Relaxed surfaces of BaZnAl4Si2 (P4/mmm)

Miller indices refer to the conventional cell with roughly a = 4.2 Å, c = 9.6 Å. A slab's termination, or an adsorbate's site, needn't be the most stable one. Unless it was free, the lattice is the bulk crystal's, which may come from another functional.

A (001) slab (16 Al, 4 Ba, 8 Si and 4 Zn atoms), relaxed in r2SCAN:
32
Lattice="5.9139 0 0 0 5.9139 0 0 0 34.946" pbc="T T F"
Ba 0 0 8.429
Si 2.957 0 9.751
Si 0 2.957 9.751
Al 1.51 1.51 11.229
Al 4.404 1.51 11.229
Al 1.51 4.404 11.229
Al 4.404 4.404 11.229
Zn 0 0 12.645
Zn 2.957 2.957 12.721
Al 1.469 1.469 14.137
Al 4.445 1.469 14.137
Al 1.469 4.445 14.137
Al 4.445 4.445 14.137
Si 2.957 0 15.587
Si 0 2.957 15.587
Ba 0 0 17.473
Ba 2.957 2.957 17.473
Si 2.957 0 19.359
Si 0 2.957 19.359
Al 1.469 1.469 20.809
Al 4.445 1.469 20.809
Al 1.469 4.445 20.809
Al 4.445 4.445 20.809
Zn 2.957 2.957 22.225
Zn 0 0 22.301
Al 1.51 1.51 23.717
Al 4.404 1.51 23.717
Al 1.51 4.404 23.717
Al 4.404 4.404 23.717
Si 2.957 0 25.195
Si 0 2.957 25.195
Ba 0 0 26.517
